Relaxed structures: amorphous SiO2/HfO2 with an oxide layer of 75% Zr and 25% V

Each slab has the added oxide between SiO2 below and HfO2 above. Learned potentials melted, quenched and relaxed it. DFT then relaxed only its middle, for up to 12 steps.

A slab (Hf24O113Si24V2Zr6), relaxed in r2SCAN:
169
Lattice="10.5 0 0 0 10.5 0 0 0 29" pbc="T T F"
O 4.05 3.231 5.1
O 6.595 4.036 5.173
O 1.349 4.02 5.353
O 7.47 6.649 5.363
O 6.12 1.372 5.51
O 5.039 7.69 5.518
O 3.249 5.728 5.583
Si 5.555 2.891 5.685
O 6.96 9.418 5.72
Si 2.902 4.169 5.833
O 9.084 4.483 5.771
Si 7.578 5.099 5.937
Si 6.583 7.89 5.999
O 8.576 0.774 6.191
Si 0.034 3.964 6.337
Si 3.808 7.034 6.347
Si 7.029 0.372 6.446
O 2.605 8.134 6.457
O 0.008 2.388 6.725
O 0.534 10.145 6.689
Si 9.966 0.881 7.001
O 5.448 2.96 7.291
Si 1.488 8.949 7.343
O 2.979 3.756 7.424
O 0.316 5.029 7.528
O 6.995 5.216 7.472
O 6.71 7.757 7.624
O 4.504 6.445 7.721
O 0.514 7.755 7.898
O 6.599 0.377 8.07
Si 4.164 3.02 8.248
Si 6.077 6.374 8.191
O 2.411 9.719 8.428
O 9.461 0.794 8.531
Si 0.559 6.25 8.539
O 3.743 1.508 8.656
Si 2.531 0.595 9.309
O 1.2 1.528 9.401
O 1.946 6.009 9.4
O 9.775 5.86 9.476
Si 6.71 0.474 9.637
O 4.972 3.651 9.594
O 6.008 6.689 9.764
Si 10.134 1.498 9.867
O 7.187 1.993 9.911
O 7.578 4.476 10.111
O 9.806 3.094 10.206
O 7.654 9.79 10.186
Si 6.42 3.359 10.35
O 5.307 0.349 10.446
Si 9.168 4.621 10.377
O 2.643 0.052 10.813
Si 2.432 6.031 10.976
O 9.613 8.14 10.951
O 9.779 0.401 11.068
O 3.899 6.658 11.222
Si 5.463 7.147 11.229
Si 8.828 9.532 11.263
O 1.251 6.887 11.677
O 2.386 4.602 11.787
O 9.466 5.389 11.805
O 5.377 8.707 11.808
Si 10.152 6.895 11.88
O 6.201 3.219 11.956
Si 5.252 10.319 11.977
O 6.608 6.509 12.162
Si 2.428 0.122 12.417
O 6.475 0.665 12.747
O 8.139 9.208 12.715
O 3.996 0.302 12.877
O 1.427 1.256 12.957
O 2.002 9.176 12.985
Si 6.875 2.285 13.1
O 8.49 2.14 13.166
O 9.923 7.318 13.434
V 2.151 4.384 13.566
O 0.626 3.742 13.932
Zr 7.423 7.077 13.894
Zr 10.371 1.758 14.178
O 3.286 3.319 14.184
O 2.401 5.874 14.401
Zr 0.82 8.505 14.385
O 10.226 10.087 14.373
O 6.167 2.653 14.506
O 5.538 6.944 14.497
Zr 7.715 10.238 14.477
O 8.47 5.744 15.078
O 5.841 10.308 15.212
O 7.815 8.458 15.325
O 8.648 1.176 15.484
Hf 4.63 2.878 15.726
Zr 4.047 6.58 15.694
O 2.646 8.488 15.786
O 0.61 1.705 16.089
O 3.456 1.207 16.207
O 4.492 4.777 16.162
O 0.128 7.542 16.194
Hf 4.295 9.802 16.256
V 9.393 6.3 16.38
O 10.281 4.987 16.932
O 5.134 7.895 16.956
Hf 9.496 0.927 17.261
O 8.227 6.807 17.632
Hf 1.902 1.297 17.735
O 5.271 2.648 17.691
O 0.496 10.043 17.677
O 8.205 2.506 17.788
O 2.781 6.492 17.77
O 7.932 10.202 17.825
O 2.55 3.302 17.925
Hf 1.575 8.341 17.885
O 2.974 9.938 17.933
O 5.473 10.211 17.965
Hf 6.837 8.486 18.118
Hf 1.41 4.982 18.369
Hf 6.644 1.351 18.465
O 0.114 2 18.668
O 0.374 7.016 18.804
Hf 4.084 3.158 19.428
O 5.07 4.912 19.387
Hf 9.109 3.1 19.541
Zr 4.088 6.585 19.528
O 10.427 4.675 19.623
Hf 9.083 6.424 19.574
O 5.275 8.271 19.564
Hf 4.114 10.088 19.615
O 2.689 1.29 19.722
O 7.86 8.055 19.828
O 2.619 8.351 19.848
O 5.189 1.393 19.906
O 7.929 4.796 19.921
O 7.849 1.527 20.047
O 2.614 4.896 19.985
O 3.792 3.075 21.624
O 9.041 3.076 21.619
O 3.789 6.573 21.617
O 9.039 6.575 21.612
O 3.794 10.079 21.623
O 9.043 10.08 21.616
O 1.262 3.076 21.818
O 6.511 3.073 21.816
O 1.258 6.576 21.807
O 6.509 6.575 21.806
O 1.264 10.078 21.817
O 6.511 10.074 21.814
Hf 2.378 1.328 22.108
Hf 7.627 1.325 22.101
Hf 2.375 4.827 22.101
Hf 7.625 4.825 22.095
Hf 2.375 8.325 22.099
Hf 7.625 8.325 22.093
Hf 5.039 3.074 23.209
Hf 10.287 3.076 23.207
Hf 5.038 6.573 23.201
Hf 10.286 6.575 23.199
Hf 5.04 10.072 23.208
Hf 10.289 10.075 23.204
O 0.932 1.326 23.631
O 3.741 1.328 23.587
O 6.184 1.322 23.628
O 8.99 1.328 23.578
O 0.931 4.828 23.625
O 3.74 4.828 23.579
O 6.183 4.826 23.623
O 8.988 4.831 23.575
O 0.933 8.322 23.624
O 3.741 8.324 23.574
O 6.185 8.321 23.624
O 8.991 8.326 23.569

A slab (Hf24O113Si24V2Zr6), relaxed in r2SCAN:
169
Lattice="10.5 0 0 0 10.5 0 0 0 29" pbc="T T F"
O 5.556 5.339 5.037
O 2.915 6.08 5.064
O 3.831 10.454 5.076
O 4.749 7.971 5.157
O 6.627 9.704 5.18
O 1.243 9.675 5.311
Si 4.431 6.442 5.542
O 7.293 3.114 5.589
O 9.223 9.119 5.579
Si 5.069 9.499 5.616
O 1.045 4.351 5.697
O 0.517 7.113 5.696
Si 2.395 0.167 5.874
O 1.891 1.73 5.929
O 9.864 2.401 6
Si 6.113 4.17 6.035
Si 1.555 5.878 5.953
Si 0.204 8.68 6.087
Si 7.862 9.688 6.257
Si 0.844 2.901 6.434
O 4.822 3.277 6.507
Si 8.362 2.306 6.566
O 8.015 0.734 6.745
O 4.457 6.346 7.156
O 5.171 9.845 7.215
O 6.718 4.893 7.374
O 2.683 10.059 7.361
O 1.917 5.953 7.534
O 7.599 8.615 7.472
O 0.293 8.938 7.694
O 8.348 3.036 8.037
O 0.941 3.118 8.047
Si 4.509 2.993 8.087
Si 3.371 5.82 8.219
Si 4.021 10.445 8.197
O 3.85 1.557 8.286
Si 7.117 3.914 8.617
O 3.652 4.265 8.636
O 5.908 2.868 8.935
Si 7.344 8.916 9.049
Si 10.383 8.674 9.265
O 3.637 6.859 9.442
O 6.116 7.962 9.459
O 4.04 9.6 9.543
O 7.031 10.475 9.5
Si 0.665 3.193 9.64
O 8.803 8.562 9.632
O 0.513 7.3 9.831
O 0.121 4.679 9.87
Si 4.572 8.106 9.985
O 0.402 10.012 10.017
O 10.055 2.042 10.097
O 7.556 4.333 10.086
O 1.956 2.874 10.582
Zr 7.438 1.392 10.788
Si 0.068 6.041 10.765
Si 10.385 0.666 11.009
O 9.02 6.197 11.221
Si 7.763 5.224 11.477
O 8.896 0.454 11.63
O 4.552 8.118 11.556
O 6.452 6.056 11.792
O 1.009 5.856 12.031
O 1.003 1.003 12.101
O 6.082 1.298 12.119
Si 2.067 2.237 12.107
O 3.551 1.675 12.372
O 8.013 4.121 12.648
O 0.573 8.78 12.68
Zr 4.942 6.738 12.928
O 3.6 5.303 13.06
O 1.595 3.275 13.231
Si 4.87 1.307 13.255
Zr 1.799 5.185 13.69
O 3.071 7.967 13.721
V 1.315 8.506 14.049
O 4.764 10.388 14.003
O 5.191 2.47 14.335
O 5.343 8.034 14.501
Zr 7.606 4.728 14.574
O 5.834 5.625 14.583
O 0.876 6.86 14.634
Si 3.968 9.085 14.65
O 2.451 9.993 14.698
O 8.675 6.285 14.952
O 0.245 9.166 15.411
O 0.453 1.949 15.545
O 8.978 3.706 15.726
O 1.024 4.535 15.921
O 3.666 4.985 16.039
Hf 1.292 0.301 16.133
O 8.031 0.7 16.073
Hf 4.668 3.224 16.091
Hf 4.998 6.73 16.141
Si 10.473 3.309 16.191
Zr 9.913 7.263 16.205
O 3.82 8.477 16.245
O 6.589 4.019 16.44
O 3.18 1.798 16.506
O 8.554 8.588 16.833
V 8.521 10.266 17.271
O 1.261 7.171 17.449
Hf 2.18 5.425 17.477
O 6.263 6.829 17.525
O 10.223 0.104 17.709
O 10.128 3.222 17.804
Hf 8.17 4.149 17.758
O 9.21 6.052 17.786
O 2.146 10.224 17.82
O 4.786 2.902 18.103
O 3.824 6.51 18.133
Zr 3.148 8.483 18.421
O 4.634 10.041 18.356
Hf 3.551 1.265 18.469
O 7.504 10.48 18.667
O 7.585 2.689 18.863
O 1.945 4.183 18.901
O 7.212 5.165 19.38
Hf 5.621 6.5 19.458
O 1.908 1.504 19.585
Hf 0.591 10.176 19.636
Hf 0.48 3.098 19.735
Hf 8.859 6.709 19.67
Hf 5.933 3.19 19.761
O 7.162 7.909 19.8
Hf 6.078 9.753 19.759
O 2.002 8.801 19.901
O 4.97 1.339 20.145
O 4.632 8.234 20.082
O 9.824 8.424 20.069
O 9.96 1.342 20.224
O 4.749 4.805 20.19
O 9.797 4.821 20.17
O 0.648 3.087 21.822
O 5.898 3.087 21.82
O 0.65 6.588 21.824
O 5.899 6.589 21.821
O 0.652 10.082 21.826
O 5.9 10.085 21.822
O 3.372 3.095 22.015
O 8.621 3.086 22.014
O 3.37 6.598 22.017
O 8.622 6.59 22.018
O 3.372 10.093 22.017
O 8.623 10.087 22.017
Hf 4.487 1.343 22.303
Hf 9.738 1.338 22.304
Hf 4.487 4.846 22.303
Hf 9.737 4.839 22.304
Hf 4.489 8.344 22.306
Hf 9.741 8.339 22.309
Hf 1.901 3.094 23.405
Hf 7.149 3.087 23.404
Hf 1.901 6.594 23.409
Hf 7.152 6.588 23.407
Hf 1.904 10.091 23.41
Hf 7.153 10.087 23.407
O 0.606 1.343 23.779
O 3.047 1.345 23.828
O 5.854 1.341 23.778
O 8.297 1.337 23.828
O 0.605 4.844 23.779
O 3.048 4.845 23.83
O 5.855 4.842 23.778
O 8.297 4.836 23.827
O 0.61 8.338 23.785
O 3.053 8.346 23.836
O 5.86 8.339 23.78
O 8.302 8.339 23.834

A slab (Hf24O113Si24V2Zr6), relaxed in r2SCAN:
169
Lattice="10.5 0 0 0 10.5 0 0 0 29" pbc="T T F"
O 7.792 6.409 5.105
O 9.318 0.576 5.219
O 5.131 6.697 5.213
O 0.735 9.336 5.243
O 4.4 3.028 5.295
O 6.5 4.325 5.258
O 9.634 3.344 5.389
O 7.236 1.981 5.544
O 1.735 3.892 5.48
O 2.828 7.731 5.502
O 10.344 5.91 5.596
Si 6.416 5.857 5.68
Si 8.843 1.992 5.879
Si 5.953 2.95 5.86
O 9.013 8.357 5.859
Si 0.259 4.372 6
Si 9.833 9.723 5.955
Si 9.035 6.769 6.061
Si 2.049 9.017 6.1
Si 3.193 3.701 6.209
O 2.794 10.474 6.208
Si 3.943 6.858 6.316
O 3.531 5.275 6.69
O 3.059 2.506 7.331
O 6.294 5.914 7.309
O 9.304 1.963 7.448
O 5.747 2.725 7.449
Si 2.815 0.906 7.56
O 0.318 4.396 7.627
O 8.743 6.346 7.633
O 4.352 7.884 7.552
O 1.593 8.544 7.583
O 9.842 10.011 7.555
Si 10.226 0.905 8.282
O 1.346 0.961 8.251
O 3.918 0.04 8.446
Si 7.461 5.685 8.411
O 7.516 4.09 8.728
Si 4.221 8.997 8.694
Si 6.226 3.176 8.955
Si 1.447 7.845 9.026
O 1.366 6.278 9.055
Si 0.277 4.968 9.176
O 6.772 6.33 9.743
O 2.931 8.368 9.681
O 9.648 0.829 9.77
O 9.439 5.373 9.835
O 6.522 1.921 9.929
O 5.236 4.125 9.862
O 5.237 8.781 9.926
O 0.405 8.607 10
O 1.12 3.839 10.072
Si 5.668 5.524 10.613
O 4.257 6.354 10.572
Si 4.174 7.91 10.833
O 2.276 1.597 11.018
Si 9.439 0.944 11.348
Si 1.227 2.834 11.303
Si 10.439 8.561 11.525
Si 6.492 1.724 11.558
O 10.302 2.208 11.825
O 5.136 0.896 11.915
O 7.915 0.97 11.868
O 9.378 7.408 11.969
O 9.947 10.016 12.043
O 6.06 5.52 12.169
O 3.87 8.452 12.249
O 6.401 2.998 12.53
Zr 3.443 1.586 12.622
O 1.082 7.953 12.629
O 2.005 3.371 12.65
Si 10.315 6.878 13.213
O 0.335 5.403 13.387
O 2.689 10.461 13.57
O 3.65 6.006 13.655
Zr 5.803 4.429 13.804
O 4.09 3.111 14.027
Zr 2.957 7.999 13.979
Zr 2.185 4.82 14.185
O 7.236 9.206 14.257
O 0.292 0.48 14.541
O 9.781 7.671 14.533
Zr 9.118 9.926 14.723
O 6.339 6.537 14.847
Si 1.807 0.173 14.943
O 4.587 8.676 14.937
O 7.466 3.67 15.014
O 1.788 6.712 15.14
V 6.195 8.21 15.146
O 8.331 1.106 15.435
O 1.846 9.169 15.609
O 2.582 1.302 15.774
O 5.163 4.49 15.908
V 7.418 2.385 16.099
Hf 3.972 2.725 16.137
O 2.402 4.172 16.091
O 5.821 1.799 16.166
Hf 0.417 7.592 16.304
O 9.383 9.128 16.488
O 6.341 8.176 16.883
Hf 5.993 5.958 16.982
O 0.226 5.955 17.445
O 7.729 5.529 17.561
O 7.96 2.82 17.731
O 4.098 0.635 18.046
O 3.788 3.273 18.044
O 3.87 8.612 18.041
O 0.576 0.593 18.087
O 0.771 8.521 18.068
O 7.525 0.067 18.191
O 0.485 3.434 18.155
Hf 2.171 4.507 18.218
Hf 9.276 4.655 18.435
O 4.729 5.948 18.449
Hf 5.65 9.799 18.451
Hf 9.433 9.93 18.471
Zr 2.347 10.006 18.468
O 2.212 6.165 19.341
Hf 0.536 2.014 19.649
Hf 3.953 7.354 19.614
Hf 7.482 1.89 19.668
Hf 4.157 2.065 19.668
Hf 0.456 7.24 19.701
O 9.58 5.906 19.848
O 5.767 0.745 19.891
O 2.331 0.914 19.897
O 9.306 0.889 19.878
O 5.863 3.232 20.039
O 9.171 3.338 20.036
O 2.265 3.448 20.036
O 5.614 8.556 19.977
O 9.507 8.691 19.987
O 2.299 8.669 20.099
O 0.547 2.203 21.744
O 4.045 2.204 21.744
O 7.546 2.204 21.746
O 0.547 7.454 21.736
O 4.048 7.455 21.736
O 7.549 7.455 21.738
O 0.548 4.73 21.934
O 4.044 4.729 21.931
O 7.546 4.731 21.934
O 0.547 9.981 21.934
O 4.052 9.983 21.933
O 7.551 9.984 21.93
Hf 2.296 3.612 22.226
Hf 5.795 3.615 22.223
Hf 9.296 3.615 22.225
Hf 2.3 8.867 22.217
Hf 5.801 8.867 22.217
Hf 9.298 8.866 22.22
Hf 0.548 0.95 23.328
Hf 4.05 0.95 23.327
Hf 7.549 0.951 23.327
Hf 0.549 6.202 23.321
Hf 4.046 6.203 23.319
Hf 7.547 6.203 23.321
O 2.295 2.243 23.702
O 5.793 2.247 23.7
O 9.299 2.245 23.7
O 5.795 5.057 23.745
O 9.296 5.055 23.749
O 2.296 7.495 23.689
O 5.798 7.498 23.691
O 9.3 7.496 23.693
O 2.3 10.301 23.747
O 5.802 10.303 23.749
O 2.298 5.053 23.751
O 9.296 10.302 23.752

A slab (Hf24O113Si24V2Zr6), relaxed in r2SCAN:
169
Lattice="10.5 0 0 0 10.5 0 0 0 29" pbc="T T F"
O 3.676 7.601 5.012
O 3.082 10.198 5.146
O 5.307 5.463 5.227
O 2.122 2.226 5.308
O 2.661 4.949 5.302
O 0.123 4.007 5.504
O 5.762 9.239 5.519
Si 3.829 6.07 5.609
O 0.396 0.261 5.737
Si 4.127 9.036 5.691
O 7.866 4.524 5.761
O 7.292 7.121 5.752
O 8.358 9.813 5.816
Si 1.979 0.696 5.884
O 8.884 2.026 5.862
Si 1.704 3.715 5.865
Si 6.698 5.622 6.108
Si 9.169 3.607 6.186
Si 7.172 8.71 6.185
Si 9.377 0.523 6.314
O 3.804 6.419 7.192
O 4.008 9.13 7.307
O 2.336 0.606 7.479
O 1.901 3.538 7.468
O 6.119 5.39 7.66
O 9.402 3.874 7.771
O 7.287 8.563 7.819
O 9.405 0.626 7.941
O 8.967 6.445 8.055
Si 3.455 10.267 8.303
Si 4.685 5.792 8.383
Si 9.754 5.168 8.676
O 0.86 5.498 8.728
Si 8.414 7.812 8.729
O 4.608 0.813 8.826
Si 2.061 4.361 8.832
O 9.725 8.712 8.93
O 3.638 4.747 9.038
Si 9.728 10.29 9.285
O 5.05 6.858 9.574
O 2.859 9.597 9.678
O 0.618 0.229 9.907
O 7.576 7.439 10.048
O 1.763 3.395 10.091
O 5.834 9.393 10.064
Si 5.445 0.469 10.179
O 6.7 1.522 10.159
O 9.201 4.886 10.161
Si 6.042 7.841 10.409
O 8.641 10.439 10.468
Si 1.768 10.058 10.813
Si 7.928 1.206 11.152
O 9.005 2.371 11.387
O 4.788 0.639 11.622
Si 2.089 3.676 11.645
Si 8.824 5.446 11.605
O 9.439 6.93 11.798
O 1.261 8.822 11.759
O 2.199 0.646 11.887
O 2.156 5.293 11.868
O 7.181 5.301 11.871
O 5.985 7.669 12.043
O 3.474 3.125 12.261
O 0.91 2.982 12.501
O 7.277 0.815 12.608
Si 9.816 2.967 12.666
O 9.413 4.528 12.791
O 4.637 5.678 12.81
Zr 3.637 1.336 13.034
Si 3.047 5.855 13.109
V 6.327 6.224 13.056
Si 9.23 7.657 13.233
O 8.809 9.246 13.231
O 2.784 7.415 13.336
Si 1.551 8.45 13.325
O 7.917 6.932 13.833
O 0.2 7.723 13.934
V 7.485 10.153 13.882
O 9.444 2.143 13.975
O 6.156 9.318 14.312
O 2.021 9.67 14.284
O 2.559 5.048 14.437
O 4.978 1.218 14.65
O 6.2 5.489 14.698
O 2.416 1.9 14.915
O 7.772 0.315 15.488
Zr 2.207 3.675 15.756
Hf 9.271 1.837 15.89
Zr 1.973 0.209 16.008
O 0.069 0.3 16.129
Zr 5.653 0.311 16.149
O 7.588 2.83 16.429
O 0.318 3.179 16.399
Zr 5.377 5.404 16.429
O 4.089 3.731 16.475
O 4.159 6.903 16.472
O 3.915 9.828 16.504
O 5.503 1.51 17.881
O 2.301 1.707 17.875
O 6.416 6.549 17.851
Zr 3.737 8.23 17.886
O 5.964 9.344 18.01
O 1.903 9.561 17.976
O 9.277 1.706 18.095
O 2.174 4.247 18.118
O 2.008 7.059 18.09
O 9.267 6.963 18.164
O 5.752 4.149 18.264
O 9.224 4.189 18.34
O 9.174 9.446 18.267
Hf 7.542 2.976 18.382
Hf 0.444 3.006 18.491
Hf 3.976 2.96 18.463
Hf 7.574 8.119 18.564
Hf 0.374 8.172 18.604
O 4.115 6.723 19.454
Hf 5.672 0.223 19.603
Hf 2.241 0.351 19.617
Hf 2.268 5.675 19.63
Hf 9.199 0.365 19.67
O 7.379 1.439 19.734
Hf 5.83 5.627 19.71
Hf 9.239 5.613 19.736
O 0.529 1.484 19.859
O 3.962 1.492 19.899
O 3.914 9.455 19.898
O 3.939 4.249 20.105
O 0.531 4.26 20.134
O 0.488 6.765 20.052
O 7.499 6.822 20.106
O 7.472 4.257 20.155
O 0.49 9.484 20.157
O 7.422 9.469 20.156
O 2.222 0.132 21.79
O 5.722 0.135 21.785
O 9.213 0.134 21.787
O 2.224 5.384 21.795
O 5.727 5.386 21.797
O 9.216 5.385 21.799
O 2.227 2.855 21.984
O 5.723 2.858 21.989
O 9.222 2.858 21.986
O 2.225 8.105 21.986
O 5.728 8.104 21.989
O 9.224 8.104 21.986
Hf 0.475 3.971 22.276
Hf 3.975 3.971 22.277
Hf 7.473 3.975 22.28
Hf 0.474 9.22 22.272
Hf 3.977 9.219 22.27
Hf 7.475 9.221 22.27
Hf 2.224 1.382 23.373
Hf 5.723 1.38 23.373
Hf 9.221 1.384 23.372
Hf 2.226 6.634 23.378
Hf 5.727 6.634 23.383
Hf 9.224 6.635 23.382
O 0.467 0.087 23.743
O 3.977 0.085 23.743
O 7.47 0.088 23.744
O 0.475 2.528 23.796
O 3.972 2.527 23.803
O 7.473 2.53 23.803
O 0.476 5.337 23.75
O 3.975 5.337 23.752
O 7.472 5.338 23.761
O 0.475 7.78 23.801
O 3.976 7.779 23.801
O 7.478 7.782 23.805

A slab (Hf24O113Si24V2Zr6), relaxed in r2SCAN:
169
Lattice="10.5 0 0 0 10.5 0 0 0 30" pbc="T T F"
O 2.317 4.683 5.452
O 4.77 3.497 5.646
O 10.159 4.002 5.615
O 4.715 6.122 5.723
O 7.372 3.883 6.004
Si 3.841 4.795 6.045
O 1.594 2.268 6.226
Si 1.159 3.825 6.241
O 6.919 7.622 6.256
O 6.469 1.469 6.478
Si 6.066 3.047 6.529
O 2.811 0.039 6.598
Si 8.874 3.632 6.566
O 8.157 9.908 6.599
Si 5.41 7.195 6.733
O 4.389 8.449 6.801
O 8.982 2.022 6.86
O 9.612 7.793 7.013
Si 8.081 8.376 7.14
Si 7.846 0.887 7.155
Si 2.26 1.358 7.375
Si 3.17 9.232 7.492
O 3.602 4.779 7.644
O 1.856 8.238 7.658
O 1.033 4.197 7.827
O 8.996 4.578 7.889
O 5.712 3.369 8.101
Si 0.318 7.854 8.134
O 3.384 2.216 8.187
O 5.585 6.609 8.248
O 1.217 0.791 8.477
Si 4.162 3.597 8.586
O 7.768 0.681 8.741
Si 10.361 4.846 8.742
O 7.567 8.204 8.7
O 0.245 6.421 8.907
O 3.718 9.927 8.868
O 10.392 9.069 9.11
Si 6.284 7.46 9.445
Si 0.939 10.169 9.676
O 8.339 2.842 10.034
Si 7.489 1.475 10.145
O 4.195 3.836 10.173
O 0.021 4.148 10.183
O 5.047 8.262 10.2
O 2.084 9.195 10.398
Si 3.75 9.29 10.356
O 6.974 6.521 10.553
O 6.017 1.978 10.661
O 0.286 0.513 10.863
Si 9.349 3.526 11.088
O 8.152 0.553 11.313
Si 5.204 3.257 11.31
O 8.643 4.769 11.799
Si 7.265 5.598 11.827
O 3.999 10.048 11.76
Si 9.635 0.812 11.943
O 6.112 4.471 11.89
O 2.402 6.6 11.88
O 9.774 2.43 12.198
O 4.334 2.793 12.585
O 10.19 6.707 12.865
O 7.551 6.57 13.115
V 1.448 6.977 13.085
O 9.863 10.405 13.237
Hf 3.445 9.975 13.63
O 1.712 8.643 13.667
Si 8.957 6.665 13.935
Si 4.436 2.484 14.17
O 4.617 0.887 14.313
O 4.585 8.56 14.38
O 1.837 6.085 14.504
O 1.857 0.412 14.742
O 3.045 2.839 14.912
O 5.587 3.384 14.867
Zr 0.004 9.57 14.896
O 0.48 2.659 14.957
O 9.221 7.888 14.995
O 8.989 5.451 15.068
Si 1.835 1.911 15.447
O 6.702 7.061 15.647
O 8.015 2.941 15.801
V 5.219 7.834 15.812
O 9.079 10.492 15.89
Zr 9.894 3.853 16.033
Si 6.475 3.39 16.212
Zr 1.968 6.834 16.37
O 3.968 6.774 16.352
O 0.957 8.556 16.628
O 0.916 5.2 16.852
Zr 8.231 6.463 16.942
O 1.796 1.75 17.037
O 6.43 4.824 17
O 5.499 8.965 17.02
Zr 8.247 1.164 17.121
O 6.174 2.016 17.09
O 9.748 2.4 17.559
O 9.09 4.878 17.745
O 9.657 7.234 18.444
O 1.825 6.993 18.637
O 7.117 6.997 18.626
O 9.812 10.486 18.599
O 7.222 0.209 18.708
Hf 0.749 1.598 18.747
O 4.439 3.53 18.756
O 1.872 10.348 18.818
O 4.652 0.053 18.939
Zr 0.469 5.373 18.909
O 4.629 6.991 18.897
Hf 0.527 8.807 18.929
O 1.396 3.573 19.01
O 7.003 3.465 19.079
Hf 5.681 5.179 19.069
Hf 5.626 8.773 19.103
Hf 5.653 1.832 19.167
O 9.514 1.91 20.226
Hf 8.481 0.088 20.307
Hf 3.022 3.534 20.3
O 9.478 5.279 20.349
Hf 3.128 6.989 20.333
Hf 8.369 7.085 20.28
Hf 3.155 0.027 20.355
Hf 8.377 3.542 20.421
O 9.539 8.78 20.458
O 4.2 1.845 20.622
O 4.207 5.215 20.576
O 4.228 8.749 20.608
O 1.712 1.682 20.695
O 1.681 5.397 20.733
O 6.936 5.402 20.746
O 1.675 8.662 20.708
O 6.997 8.773 20.663
O 6.982 1.671 20.826
O 2.84 0.023 22.417
O 8.091 0.016 22.425
O 2.838 3.524 22.421
O 8.089 3.522 22.424
O 2.834 7.032 22.419
O 8.086 7.021 22.423
O 0.314 0.024 22.612
O 5.565 0.022 22.617
O 0.313 3.525 22.613
O 5.565 3.523 22.618
O 0.309 7.025 22.612
O 5.561 7.023 22.615
Hf 1.431 1.774 22.902
Hf 6.681 1.772 22.91
Hf 1.427 5.276 22.903
Hf 6.677 5.275 22.909
Hf 1.429 8.774 22.901
Hf 6.679 8.773 22.908
Hf 4.093 0.021 24.002
Hf 9.348 0.02 24.004
Hf 4.093 3.522 24.005
Hf 9.345 3.522 24.006
Hf 4.09 7.024 24.003
Hf 9.343 7.023 24.005
O 2.802 1.775 24.374
O 5.242 1.772 24.431
O 8.054 1.774 24.38
O 10.494 1.771 24.425
O 2.798 5.278 24.374
O 5.239 5.273 24.431
O 8.052 5.275 24.379
O 10.492 5.273 24.428
O 2.801 8.779 24.375
O 5.241 8.771 24.43
O 8.052 8.772 24.381
O 10.494 8.773 24.428
